Relaxed structures from a DFT study of an adlayer of atomic P on Ir(111)

They can include metastable forms and reference structures, such as a clean host or a free molecule. Learned potentials proposed many of the starting structures, and made any amorphous part.

A slab (Ir96P10), relaxed in rev-vdW-DF2 with the first 64 atoms held:
106
Lattice="10.9144 0 0 -5.4572 9.4522 0 0 0 27.5" pbc="T T F"
Ir 1.364 0.788 6
Ir 4.093 0.788 6
Ir 6.822 0.788 6
Ir 9.55 0.788 6
Ir 0 3.151 6
Ir 2.729 3.151 6
Ir 5.457 3.151 6
Ir 8.186 3.151 6
Ir -1.364 5.514 6
Ir 1.364 5.514 6
Ir 4.093 5.514 6
Ir 6.822 5.514 6
Ir -2.729 7.877 6
Ir 0 7.877 6
Ir 2.729 7.877 6
Ir 5.457 7.877 6
Ir 0 0 8.228
Ir 2.729 0 8.228
Ir 5.457 0 8.228
Ir 8.186 0 8.228
Ir -1.364 2.363 8.228
Ir 1.364 2.363 8.228
Ir 4.093 2.363 8.228
Ir 6.822 2.363 8.228
Ir -2.729 4.726 8.228
Ir 0 4.726 8.228
Ir 2.729 4.726 8.228
Ir 5.457 4.726 8.228
Ir -4.093 7.089 8.228
Ir -1.364 7.089 8.228
Ir 1.364 7.089 8.228
Ir 4.093 7.089 8.228
Ir 0 1.575 10.456
Ir 2.729 1.575 10.456
Ir 5.457 1.575 10.456
Ir 8.186 1.575 10.456
Ir -1.364 3.938 10.456
Ir 1.364 3.938 10.456
Ir 4.093 3.938 10.456
Ir 6.822 3.938 10.456
Ir -2.729 6.301 10.456
Ir 0 6.301 10.456
Ir 2.729 6.301 10.456
Ir 5.457 6.301 10.456
Ir -4.093 8.665 10.456
Ir -1.364 8.665 10.456
Ir 1.364 8.665 10.456
Ir 4.093 8.665 10.456
Ir 1.364 0.788 12.684
Ir 4.093 0.788 12.684
Ir 6.822 0.788 12.684
Ir 9.55 0.788 12.684
Ir 0 3.151 12.684
Ir 2.729 3.151 12.684
Ir 5.457 3.151 12.684
Ir 8.186 3.151 12.684
Ir -1.364 5.514 12.684
Ir 1.364 5.514 12.684
Ir 4.093 5.514 12.684
Ir 6.822 5.514 12.684
Ir -2.729 7.877 12.684
Ir 0 7.877 12.684
Ir 2.729 7.877 12.684
Ir 5.457 7.877 12.684
Ir 0.003 0.003 14.918
Ir -1.368 2.37 14.944
Ir 1.367 2.362 14.938
Ir 4.097 2.357 14.89
Ir 6.822 2.365 14.894
Ir -2.73 4.739 14.918
Ir -0.001 4.734 14.906
Ir 2.729 4.726 14.883
Ir 5.463 4.735 14.858
Ir -4.084 7.088 14.879
Ir -1.356 7.091 14.901
Ir 1.363 7.088 14.887
Ir 4.103 7.08 14.873
Ir -2.719 9.442 14.918
Ir -0.001 9.449 14.888
Ir 2.733 9.446 14.902
Ir 5.463 1.561 17.078
Ir 4.087 3.926 17.122
Ir 2.755 6.306 17.081
Ir 5.414 6.311 17.145
Ir 4.087 8.643 17.082
Ir -1.366 3.933 17.234
Ir 1.378 3.941 17.24
Ir 6.822 3.91 17.188
Ir -2.717 6.28 17.19
Ir 0.028 6.261 17.22
Ir -4.088 8.672 17.178
Ir 2.762 1.568 17.254
Ir 8.178 1.552 17.275
Ir -1.355 8.673 17.291
Ir 1.393 8.671 17.273
Ir -0.001 1.546 17.504
P 5.488 0.218 18.924
P 2.857 3.215 18.935
P 5.404 4.71 18.879
P 1.571 6.979 18.902
P 6.746 7.088 18.894
P 9.355 0.448 18.968
P 1.584 0.618 19.009
P 8.087 3.181 18.956
P 0.002 3.387 19.027
P -1.36 6.999 18.954

A slab (Ir96P12), relaxed in rev-vdW-DF2 with the first 64 atoms held:
108
Lattice="10.9144 0 0 -5.4572 9.4522 0 0 0 27.5" pbc="T T F"
Ir 1.364 0.788 6
Ir 4.093 0.788 6
Ir 6.822 0.788 6
Ir 9.55 0.788 6
Ir 0 3.151 6
Ir 2.729 3.151 6
Ir 5.457 3.151 6
Ir 8.186 3.151 6
Ir -1.364 5.514 6
Ir 1.364 5.514 6
Ir 4.093 5.514 6
Ir 6.822 5.514 6
Ir -2.729 7.877 6
Ir 0 7.877 6
Ir 2.729 7.877 6
Ir 5.457 7.877 6
Ir 0 0 8.228
Ir 2.729 0 8.228
Ir 5.457 0 8.228
Ir 8.186 0 8.228
Ir -1.364 2.363 8.228
Ir 1.364 2.363 8.228
Ir 4.093 2.363 8.228
Ir 6.822 2.363 8.228
Ir -2.729 4.726 8.228
Ir 0 4.726 8.228
Ir 2.729 4.726 8.228
Ir 5.457 4.726 8.228
Ir -4.093 7.089 8.228
Ir -1.364 7.089 8.228
Ir 1.364 7.089 8.228
Ir 4.093 7.089 8.228
Ir 0 1.575 10.456
Ir 2.729 1.575 10.456
Ir 5.457 1.575 10.456
Ir 8.186 1.575 10.456
Ir -1.364 3.938 10.456
Ir 1.364 3.938 10.456
Ir 4.093 3.938 10.456
Ir 6.822 3.938 10.456
Ir -2.729 6.301 10.456
Ir 0 6.301 10.456
Ir 2.729 6.301 10.456
Ir 5.457 6.301 10.456
Ir -4.093 8.665 10.456
Ir -1.364 8.665 10.456
Ir 1.364 8.665 10.456
Ir 4.093 8.665 10.456
Ir 1.364 0.788 12.684
Ir 4.093 0.788 12.684
Ir 6.822 0.788 12.684
Ir 9.55 0.788 12.684
Ir 0 3.151 12.684
Ir 2.729 3.151 12.684
Ir 5.457 3.151 12.684
Ir 8.186 3.151 12.684
Ir -1.364 5.514 12.684
Ir 1.364 5.514 12.684
Ir 4.093 5.514 12.684
Ir 6.822 5.514 12.684
Ir -2.729 7.877 12.684
Ir 0 7.877 12.684
Ir 2.729 7.877 12.684
Ir 5.457 7.877 12.684
Ir 1.378 2.366 14.895
Ir 4.099 2.36 14.932
Ir 6.821 2.361 14.879
Ir 9.547 2.356 14.881
Ir -2.726 4.727 14.908
Ir 0 4.73 14.905
Ir 2.73 4.727 14.923
Ir 5.461 4.731 14.876
Ir -1.366 7.095 14.885
Ir 1.363 7.094 14.883
Ir 4.094 7.094 14.883
Ir 6.816 7.095 14.883
Ir -2.717 9.445 14.927
Ir 2.713 9.444 14.933
Ir 5.459 9.437 14.9
Ir -0.002 9.451 14.902
Ir 0.007 1.571 17.039
Ir -1.333 3.93 17.12
Ir 6.891 3.933 17.138
Ir 2.735 6.283 17.149
Ir 5.47 1.582 17.199
Ir 8.252 1.568 17.228
Ir 4.073 3.909 17.187
Ir -2.713 6.253 17.151
Ir 0.017 6.265 17.169
Ir 5.465 6.303 17.19
Ir -1.371 8.667 17.222
Ir 4.112 8.703 17.248
Ir 2.736 1.565 17.314
Ir 1.333 3.938 17.338
Ir -4.081 8.719 17.256
Ir 1.374 8.664 17.276
P 6.898 2.427 18.92
P 5.481 4.63 18.9
P -1.383 6.985 18.917
P 1.399 6.991 18.937
P -4.025 7.094 18.929
P 4.058 7.092 18.937
P 5.402 0.064 18.957
P 2.796 3.216 18.982
P 1.957 0.449 19.227
P 8.941 0.433 19.201
P -0.203 3.898 19.158
P -0.044 1.604 19.365

A slab (Ir96P12), relaxed in rev-vdW-DF2 with the first 64 atoms held:
108
Lattice="10.9144 0 0 -5.4572 9.4522 0 0 0 27.5" pbc="T T F"
Ir 1.364 0.788 6
Ir 4.093 0.788 6
Ir 6.822 0.788 6
Ir 9.55 0.788 6
Ir 0 3.151 6
Ir 2.729 3.151 6
Ir 5.457 3.151 6
Ir 8.186 3.151 6
Ir -1.364 5.514 6
Ir 1.364 5.514 6
Ir 4.093 5.514 6
Ir 6.822 5.514 6
Ir -2.729 7.877 6
Ir 0 7.877 6
Ir 2.729 7.877 6
Ir 5.457 7.877 6
Ir 0 0 8.228
Ir 2.729 0 8.228
Ir 5.457 0 8.228
Ir 8.186 0 8.228
Ir -1.364 2.363 8.228
Ir 1.364 2.363 8.228
Ir 4.093 2.363 8.228
Ir 6.822 2.363 8.228
Ir -2.729 4.726 8.228
Ir 0 4.726 8.228
Ir 2.729 4.726 8.228
Ir 5.457 4.726 8.228
Ir -4.093 7.089 8.228
Ir -1.364 7.089 8.228
Ir 1.364 7.089 8.228
Ir 4.093 7.089 8.228
Ir 0 1.575 10.456
Ir 2.729 1.575 10.456
Ir 5.457 1.575 10.456
Ir 8.186 1.575 10.456
Ir -1.364 3.938 10.456
Ir 1.364 3.938 10.456
Ir 4.093 3.938 10.456
Ir 6.822 3.938 10.456
Ir -2.729 6.301 10.456
Ir 0 6.301 10.456
Ir 2.729 6.301 10.456
Ir 5.457 6.301 10.456
Ir -4.093 8.665 10.456
Ir -1.364 8.665 10.456
Ir 1.364 8.665 10.456
Ir 4.093 8.665 10.456
Ir 1.364 0.788 12.684
Ir 4.093 0.788 12.684
Ir 6.822 0.788 12.684
Ir 9.55 0.788 12.684
Ir 0 3.151 12.684
Ir 2.729 3.151 12.684
Ir 5.457 3.151 12.684
Ir 8.186 3.151 12.684
Ir -1.364 5.514 12.684
Ir 1.364 5.514 12.684
Ir 4.093 5.514 12.684
Ir 6.822 5.514 12.684
Ir -2.729 7.877 12.684
Ir 0 7.877 12.684
Ir 2.729 7.877 12.684
Ir 5.457 7.877 12.684
Ir 5.456 0.004 14.892
Ir 1.363 2.362 14.9
Ir 4.098 2.366 14.915
Ir 6.821 2.374 14.884
Ir 9.538 2.357 14.911
Ir -0.001 4.727 14.908
Ir 2.735 4.729 14.918
Ir 5.463 4.735 14.906
Ir 8.177 4.733 14.897
Ir -1.374 7.083 14.87
Ir 1.368 7.085 14.888
Ir 4.106 7.093 14.898
Ir 6.819 7.082 14.909
Ir -2.741 9.447 14.901
Ir 2.729 9.448 14.882
Ir 5.448 9.44 14.885
Ir 1.389 8.659 17.066
Ir 0.028 1.589 17.166
Ir 2.767 1.553 17.214
Ir 8.21 1.562 17.188
Ir -1.34 3.912 17.183
Ir 4.094 3.916 17.233
Ir 6.834 3.912 17.25
Ir 0.058 6.331 17.182
Ir 2.743 6.301 17.198
Ir -4.041 8.699 17.171
Ir -1.316 8.684 17.165
Ir 5.48 1.548 17.255
Ir 1.376 3.945 17.344
Ir -2.654 6.305 17.252
Ir 5.485 6.296 17.298
Ir 4.113 8.681 17.308
P 0.15 0.113 18.947
P -1.19 7.191 18.937
P 2.504 9.385 18.935
P 4.12 0.718 18.953
P 6.866 2.252 18.993
P -0.128 3.054 18.958
P 2.818 3.074 18.995
P -2.616 4.658 18.969
P 5.391 4.652 18.999
P 1.375 5.682 18.968
P 4 7.033 19.009
P -3.997 7.217 18.978

A slab (Ir96P12), relaxed in rev-vdW-DF2 with the first 64 atoms held:
108
Lattice="10.9144 0 0 -5.4572 9.4522 0 0 0 27.5" pbc="T T F"
Ir 1.364 0.788 6
Ir 4.093 0.788 6
Ir 6.822 0.788 6
Ir 9.55 0.788 6
Ir 0 3.151 6
Ir 2.729 3.151 6
Ir 5.457 3.151 6
Ir 8.186 3.151 6
Ir -1.364 5.514 6
Ir 1.364 5.514 6
Ir 4.093 5.514 6
Ir 6.822 5.514 6
Ir -2.729 7.877 6
Ir 0 7.877 6
Ir 2.729 7.877 6
Ir 5.457 7.877 6
Ir 0 0 8.228
Ir 2.729 0 8.228
Ir 5.457 0 8.228
Ir 8.186 0 8.228
Ir -1.364 2.363 8.228
Ir 1.364 2.363 8.228
Ir 4.093 2.363 8.228
Ir 6.822 2.363 8.228
Ir -2.729 4.726 8.228
Ir 0 4.726 8.228
Ir 2.729 4.726 8.228
Ir 5.457 4.726 8.228
Ir -4.093 7.089 8.228
Ir -1.364 7.089 8.228
Ir 1.364 7.089 8.228
Ir 4.093 7.089 8.228
Ir 0 1.575 10.456
Ir 2.729 1.575 10.456
Ir 5.457 1.575 10.456
Ir 8.186 1.575 10.456
Ir -1.364 3.938 10.456
Ir 1.364 3.938 10.456
Ir 4.093 3.938 10.456
Ir 6.822 3.938 10.456
Ir -2.729 6.301 10.456
Ir 0 6.301 10.456
Ir 2.729 6.301 10.456
Ir 5.457 6.301 10.456
Ir -4.093 8.665 10.456
Ir -1.364 8.665 10.456
Ir 1.364 8.665 10.456
Ir 4.093 8.665 10.456
Ir 1.364 0.788 12.684
Ir 4.093 0.788 12.684
Ir 6.822 0.788 12.684
Ir 9.55 0.788 12.684
Ir 0 3.151 12.684
Ir 2.729 3.151 12.684
Ir 5.457 3.151 12.684
Ir 8.186 3.151 12.684
Ir -1.364 5.514 12.684
Ir 1.364 5.514 12.684
Ir 4.093 5.514 12.684
Ir 6.822 5.514 12.684
Ir -2.729 7.877 12.684
Ir 0 7.877 12.684
Ir 2.729 7.877 12.684
Ir 5.457 7.877 12.684
Ir 5.449 0.001 14.909
Ir -1.366 2.364 14.916
Ir 1.374 2.362 14.91
Ir 4.096 2.358 14.881
Ir 6.821 2.358 14.878
Ir -2.725 4.728 14.878
Ir 0 4.733 14.925
Ir 2.729 4.731 14.865
Ir 5.467 4.72 14.916
Ir -4.087 7.089 14.881
Ir -1.369 7.096 14.909
Ir 1.36 7.092 14.882
Ir 4.089 7.087 14.864
Ir -5.451 9.444 14.91
Ir 2.723 9.448 14.925
Ir -2.726 9.451 14.91
Ir 4.129 3.958 17.138
Ir 5.458 6.26 17.138
Ir 0.01 1.569 17.243
Ir 2.707 1.593 17.189
Ir 5.476 1.577 17.214
Ir 1.361 3.92 17.204
Ir 6.819 3.94 17.165
Ir -2.721 6.284 17.214
Ir 0.011 6.276 17.195
Ir 2.736 6.297 17.174
Ir -4.119 8.675 17.189
Ir 1.392 8.668 17.195
Ir 4.107 8.676 17.204
Ir 8.211 1.556 17.253
Ir -1.335 3.927 17.253
Ir -1.379 8.673 17.391
P 4.041 2.469 18.94
P 2.742 4.654 18.939
P 4.162 7.113 18.938
P 6.704 7.081 18.939
P 2.512 0.125 18.974
P 9.558 0.73 18.962
P 6.883 2.402 18.966
P 0.054 3.173 18.962
P 8.183 4.654 18.966
P -1.281 6.952 19.021
P 1.357 7.093 18.968
P 0.161 9.449 19.021

A slab (Ir96P12), relaxed in rev-vdW-DF2 with the first 64 atoms held:
108
Lattice="10.9144 0 0 -5.4572 9.4522 0 0 0 27.5" pbc="T T F"
Ir 1.364 0.788 6
Ir 4.093 0.788 6
Ir 6.822 0.788 6
Ir 9.55 0.788 6
Ir 0 3.151 6
Ir 2.729 3.151 6
Ir 5.457 3.151 6
Ir 8.186 3.151 6
Ir -1.364 5.514 6
Ir 1.364 5.514 6
Ir 4.093 5.514 6
Ir 6.822 5.514 6
Ir -2.729 7.877 6
Ir 0 7.877 6
Ir 2.729 7.877 6
Ir 5.457 7.877 6
Ir 0 0 8.228
Ir 2.729 0 8.228
Ir 5.457 0 8.228
Ir 8.186 0 8.228
Ir -1.364 2.363 8.228
Ir 1.364 2.363 8.228
Ir 4.093 2.363 8.228
Ir 6.822 2.363 8.228
Ir -2.729 4.726 8.228
Ir 0 4.726 8.228
Ir 2.729 4.726 8.228
Ir 5.457 4.726 8.228
Ir -4.093 7.089 8.228
Ir -1.364 7.089 8.228
Ir 1.364 7.089 8.228
Ir 4.093 7.089 8.228
Ir 0 1.575 10.456
Ir 2.729 1.575 10.456
Ir 5.457 1.575 10.456
Ir 8.186 1.575 10.456
Ir -1.364 3.938 10.456
Ir 1.364 3.938 10.456
Ir 4.093 3.938 10.456
Ir 6.822 3.938 10.456
Ir -2.729 6.301 10.456
Ir 0 6.301 10.456
Ir 2.729 6.301 10.456
Ir 5.457 6.301 10.456
Ir -4.093 8.665 10.456
Ir -1.364 8.665 10.456
Ir 1.364 8.665 10.456
Ir 4.093 8.665 10.456
Ir 1.364 0.788 12.684
Ir 4.093 0.788 12.684
Ir 6.822 0.788 12.684
Ir 9.55 0.788 12.684
Ir 0 3.151 12.684
Ir 2.729 3.151 12.684
Ir 5.457 3.151 12.684
Ir 8.186 3.151 12.684
Ir -1.364 5.514 12.684
Ir 1.364 5.514 12.684
Ir 4.093 5.514 12.684
Ir 6.822 5.514 12.684
Ir -2.729 7.877 12.684
Ir 0 7.877 12.684
Ir 2.729 7.877 12.684
Ir 5.457 7.877 12.684
Ir 2.735 0.001 14.883
Ir 5.454 0 14.88
Ir 1.377 2.367 14.889
Ir 4.105 2.365 14.922
Ir 6.826 2.367 14.903
Ir 9.542 2.362 14.895
Ir 0.003 4.724 14.885
Ir 2.737 4.732 14.923
Ir 5.473 4.735 14.9
Ir 8.183 4.719 14.899
Ir -1.376 7.075 14.895
Ir 1.363 7.09 14.88
Ir 4.097 7.091 14.898
Ir 6.812 7.083 14.901
Ir 2.716 9.444 14.934
Ir 5.453 9.437 14.9
Ir 0.007 1.566 17.041
Ir 0.012 6.285 17.07
Ir -1.359 8.652 17.068
Ir 5.457 1.551 17.203
Ir -1.278 3.913 17.202
Ir 4.094 3.918 17.17
Ir -2.638 6.334 17.216
Ir 2.729 6.287 17.194
Ir 1.362 8.644 17.25
Ir -4.059 8.731 17.194
Ir 8.239 1.549 17.263
Ir 2.751 1.564 17.287
Ir 1.381 3.94 17.292
Ir 6.875 3.923 17.267
Ir 5.484 6.329 17.273
Ir 4.111 8.695 17.274
P -2.534 4.783 18.945
P 1.229 6.948 18.904
P -3.931 7.211 18.939
P -0.179 9.37 18.903
P 6.807 2.268 18.97
P 2.825 3.188 18.959
P 5.382 4.665 18.954
P 4.013 7.094 18.976
P 2.019 0.41 19.196
P 8.959 0.435 19.222
P 0.014 3.874 19.205
P 0.017 1.566 19.362

A slab (Ir96P14), relaxed in rev-vdW-DF2 with the first 64 atoms held:
110
Lattice="10.9144 0 0 -5.4572 9.4522 0 0 0 27.5" pbc="T T F"
Ir 1.364 0.788 6
Ir 4.093 0.788 6
Ir 6.822 0.788 6
Ir 9.55 0.788 6
Ir 0 3.151 6
Ir 2.729 3.151 6
Ir 5.457 3.151 6
Ir 8.186 3.151 6
Ir -1.364 5.514 6
Ir 1.364 5.514 6
Ir 4.093 5.514 6
Ir 6.822 5.514 6
Ir -2.729 7.877 6
Ir 0 7.877 6
Ir 2.729 7.877 6
Ir 5.457 7.877 6
Ir 0 0 8.228
Ir 2.729 0 8.228
Ir 5.457 0 8.228
Ir 8.186 0 8.228
Ir -1.364 2.363 8.228
Ir 1.364 2.363 8.228
Ir 4.093 2.363 8.228
Ir 6.822 2.363 8.228
Ir -2.729 4.726 8.228
Ir 0 4.726 8.228
Ir 2.729 4.726 8.228
Ir 5.457 4.726 8.228
Ir -4.093 7.089 8.228
Ir -1.364 7.089 8.228
Ir 1.364 7.089 8.228
Ir 4.093 7.089 8.228
Ir 0 1.575 10.456
Ir 2.729 1.575 10.456
Ir 5.457 1.575 10.456
Ir 8.186 1.575 10.456
Ir -1.364 3.938 10.456
Ir 1.364 3.938 10.456
Ir 4.093 3.938 10.456
Ir 6.822 3.938 10.456
Ir -2.729 6.301 10.456
Ir 0 6.301 10.456
Ir 2.729 6.301 10.456
Ir 5.457 6.301 10.456
Ir -4.093 8.665 10.456
Ir -1.364 8.665 10.456
Ir 1.364 8.665 10.456
Ir 4.093 8.665 10.456
Ir 1.364 0.788 12.684
Ir 4.093 0.788 12.684
Ir 6.822 0.788 12.684
Ir 9.55 0.788 12.684
Ir 0 3.151 12.684
Ir 2.729 3.151 12.684
Ir 5.457 3.151 12.684
Ir 8.186 3.151 12.684
Ir -1.364 5.514 12.684
Ir 1.364 5.514 12.684
Ir 4.093 5.514 12.684
Ir 6.822 5.514 12.684
Ir -2.729 7.877 12.684
Ir 0 7.877 12.684
Ir 2.729 7.877 12.684
Ir 5.457 7.877 12.684
Ir 5.458 0.003 14.893
Ir 1.378 2.371 14.888
Ir 4.098 2.365 14.889
Ir 6.818 2.36 14.892
Ir 9.543 2.367 14.885
Ir -2.728 4.731 14.892
Ir 0 4.74 14.914
Ir 2.73 4.732 14.892
Ir 5.457 4.726 14.901
Ir -1.367 7.086 14.893
Ir 1.364 7.089 14.894
Ir 4.089 7.085 14.892
Ir 6.822 7.084 14.889
Ir -2.716 9.445 14.915
Ir 2.717 9.445 14.914
Ir 5.457 9.436 14.888
Ir 0.011 1.569 17.036
Ir 2.695 1.548 17.219
Ir 5.476 1.562 17.242
Ir 8.245 1.552 17.217
Ir -1.315 3.899 17.217
Ir 1.336 3.896 17.22
Ir 4.082 3.916 17.211
Ir 6.853 3.92 17.205
Ir -2.707 6.292 17.242
Ir 0.017 6.276 17.218
Ir 2.737 6.296 17.242
Ir 5.472 6.322 17.211
Ir -4.086 8.708 17.218
Ir -1.361 8.663 17.212
Ir 1.395 8.662 17.217
Ir 4.116 8.71 17.221
P 3.997 2.315 18.988
P 6.957 2.335 18.993
P -2.637 4.623 18.992
P 2.653 4.637 18.993
P 5.458 4.726 18.977
P -1.321 7.105 18.992
P 1.342 7.102 19.002
P -4.099 7.196 18.987
P 4.131 7.199 18.993
P 0.008 9.407 18.992
P 1.985 0.429 19.182
P 8.94 0.427 19.186
P 0.008 3.861 19.185
P 0.006 1.573 19.359

A slab (Ir96P14), relaxed in rev-vdW-DF2 with the first 64 atoms held:
110
Lattice="10.9144 0 0 -5.4572 9.4522 0 0 0 27.5" pbc="T T F"
Ir 1.364 0.788 6
Ir 4.093 0.788 6
Ir 6.822 0.788 6
Ir 9.55 0.788 6
Ir 0 3.151 6
Ir 2.729 3.151 6
Ir 5.457 3.151 6
Ir 8.186 3.151 6
Ir -1.364 5.514 6
Ir 1.364 5.514 6
Ir 4.093 5.514 6
Ir 6.822 5.514 6
Ir -2.729 7.877 6
Ir 0 7.877 6
Ir 2.729 7.877 6
Ir 5.457 7.877 6
Ir 0 0 8.228
Ir 2.729 0 8.228
Ir 5.457 0 8.228
Ir 8.186 0 8.228
Ir -1.364 2.363 8.228
Ir 1.364 2.363 8.228
Ir 4.093 2.363 8.228
Ir 6.822 2.363 8.228
Ir -2.729 4.726 8.228
Ir 0 4.726 8.228
Ir 2.729 4.726 8.228
Ir 5.457 4.726 8.228
Ir -4.093 7.089 8.228
Ir -1.364 7.089 8.228
Ir 1.364 7.089 8.228
Ir 4.093 7.089 8.228
Ir 0 1.575 10.456
Ir 2.729 1.575 10.456
Ir 5.457 1.575 10.456
Ir 8.186 1.575 10.456
Ir -1.364 3.938 10.456
Ir 1.364 3.938 10.456
Ir 4.093 3.938 10.456
Ir 6.822 3.938 10.456
Ir -2.729 6.301 10.456
Ir 0 6.301 10.456
Ir 2.729 6.301 10.456
Ir 5.457 6.301 10.456
Ir -4.093 8.665 10.456
Ir -1.364 8.665 10.456
Ir 1.364 8.665 10.456
Ir 4.093 8.665 10.456
Ir 1.364 0.788 12.684
Ir 4.093 0.788 12.684
Ir 6.822 0.788 12.684
Ir 9.55 0.788 12.684
Ir 0 3.151 12.684
Ir 2.729 3.151 12.684
Ir 5.457 3.151 12.684
Ir 8.186 3.151 12.684
Ir -1.364 5.514 12.684
Ir 1.364 5.514 12.684
Ir 4.093 5.514 12.684
Ir 6.822 5.514 12.684
Ir -2.729 7.877 12.684
Ir 0 7.877 12.684
Ir 2.729 7.877 12.684
Ir 5.457 7.877 12.684
Ir 2.732 -0.001 14.917
Ir -1.347 2.357 14.913
Ir 1.369 2.357 14.878
Ir 4.092 2.362 14.902
Ir 6.83 2.359 14.913
Ir -2.711 4.72 14.928
Ir 0.006 4.731 14.9
Ir 2.729 4.727 14.868
Ir 5.462 4.727 14.92
Ir -4.086 7.083 14.901
Ir -1.346 7.085 14.897
Ir 1.36 7.094 14.919
Ir 4.084 7.086 14.897
Ir -5.453 9.446 14.885
Ir 0.006 9.442 14.888
Ir 2.722 9.443 14.886
Ir 1.402 3.922 17.044
Ir 5.442 1.601 17.149
Ir -4.065 8.7 17.121
Ir 0.064 1.548 17.177
Ir 2.705 1.59 17.187
Ir 8.244 1.588 17.151
Ir 4.085 3.942 17.207
Ir -2.725 6.318 17.188
Ir 2.771 6.286 17.172
Ir 5.475 6.337 17.229
Ir -1.39 8.695 17.168
Ir 4.154 8.672 17.171
Ir -1.291 3.89 17.281
Ir 1.387 8.694 17.295
Ir 6.846 3.937 17.362
Ir 0.005 6.259 17.368
P 5.324 0.115 18.926
P 8.357 0.092 18.936
P 5.324 3.044 18.959
P 8.316 3.011 18.979
P 6.871 5.643 18.975
P 1.496 7.069 18.989
P -1.548 7.21 18.982
P 3.536 5.23 19.162
P 4.85 7.595 19.164
P 1.701 3.936 19.329
P -0.43 4.802 19.254
P 0.305 1.242 19.508
P 2.452 1.852 19.526
P -4.164 8.688 19.483

A slab (Ir96P14), relaxed in rev-vdW-DF2 with the first 64 atoms held:
110
Lattice="10.9144 0 0 -5.4572 9.4522 0 0 0 27.5" pbc="T T F"
Ir 1.364 0.788 6
Ir 4.093 0.788 6
Ir 6.822 0.788 6
Ir 9.55 0.788 6
Ir 0 3.151 6
Ir 2.729 3.151 6
Ir 5.457 3.151 6
Ir 8.186 3.151 6
Ir -1.364 5.514 6
Ir 1.364 5.514 6
Ir 4.093 5.514 6
Ir 6.822 5.514 6
Ir -2.729 7.877 6
Ir 0 7.877 6
Ir 2.729 7.877 6
Ir 5.457 7.877 6
Ir 0 0 8.228
Ir 2.729 0 8.228
Ir 5.457 0 8.228
Ir 8.186 0 8.228
Ir -1.364 2.363 8.228
Ir 1.364 2.363 8.228
Ir 4.093 2.363 8.228
Ir 6.822 2.363 8.228
Ir -2.729 4.726 8.228
Ir 0 4.726 8.228
Ir 2.729 4.726 8.228
Ir 5.457 4.726 8.228
Ir -4.093 7.089 8.228
Ir -1.364 7.089 8.228
Ir 1.364 7.089 8.228
Ir 4.093 7.089 8.228
Ir 0 1.575 10.456
Ir 2.729 1.575 10.456
Ir 5.457 1.575 10.456
Ir 8.186 1.575 10.456
Ir -1.364 3.938 10.456
Ir 1.364 3.938 10.456
Ir 4.093 3.938 10.456
Ir 6.822 3.938 10.456
Ir -2.729 6.301 10.456
Ir 0 6.301 10.456
Ir 2.729 6.301 10.456
Ir 5.457 6.301 10.456
Ir -4.093 8.665 10.456
Ir -1.364 8.665 10.456
Ir 1.364 8.665 10.456
Ir 4.093 8.665 10.456
Ir 1.364 0.788 12.684
Ir 4.093 0.788 12.684
Ir 6.822 0.788 12.684
Ir 9.55 0.788 12.684
Ir 0 3.151 12.684
Ir 2.729 3.151 12.684
Ir 5.457 3.151 12.684
Ir 8.186 3.151 12.684
Ir -1.364 5.514 12.684
Ir 1.364 5.514 12.684
Ir 4.093 5.514 12.684
Ir 6.822 5.514 12.684
Ir -2.729 7.877 12.684
Ir 0 7.877 12.684
Ir 2.729 7.877 12.684
Ir 5.457 7.877 12.684
Ir 2.739 0.003 14.914
Ir 5.461 0.005 14.898
Ir 8.18 0.005 14.926
Ir 1.37 2.372 14.893
Ir 4.101 2.361 14.912
Ir 6.826 2.361 14.915
Ir 9.544 2.371 14.9
Ir -2.724 4.736 14.889
Ir -0.002 4.742 14.916
Ir 2.725 4.737 14.904
Ir 5.465 4.74 14.877
Ir -4.097 7.099 14.875
Ir -1.364 7.098 14.894
Ir 1.36 7.1 14.883
Ir 4.094 7.103 14.876
Ir 5.453 9.449 14.898
Ir -0.007 1.567 17.051
Ir 4.079 3.915 17.128
Ir 6.856 3.901 17.142
Ir 2.743 6.276 17.131
Ir 5.491 1.591 17.211
Ir -1.342 3.907 17.239
Ir -2.718 6.293 17.17
Ir 0.006 6.27 17.199
Ir 5.474 6.293 17.18
Ir -4.088 8.724 17.214
Ir -1.373 8.69 17.239
Ir 1.4 8.665 17.219
Ir 4.112 8.687 17.241
Ir 2.731 1.571 17.285
Ir 1.344 3.935 17.277
Ir 8.207 1.561 17.354
P 2.812 3.223 18.943
P 5.435 4.527 18.926
P 1.42 6.987 18.926
P 4.075 7.044 18.924
P -4.073 7.155 18.931
P -1.377 7.056 18.957
P 0.048 9.336 18.989
P 8.168 4.452 19.063
P 2.036 0.397 19.191
P -0.011 3.903 19.204
P 9.06 0.362 19.318
P 0.05 1.583 19.375
P 5.545 2.057 19.589
P 7.778 2.228 19.585
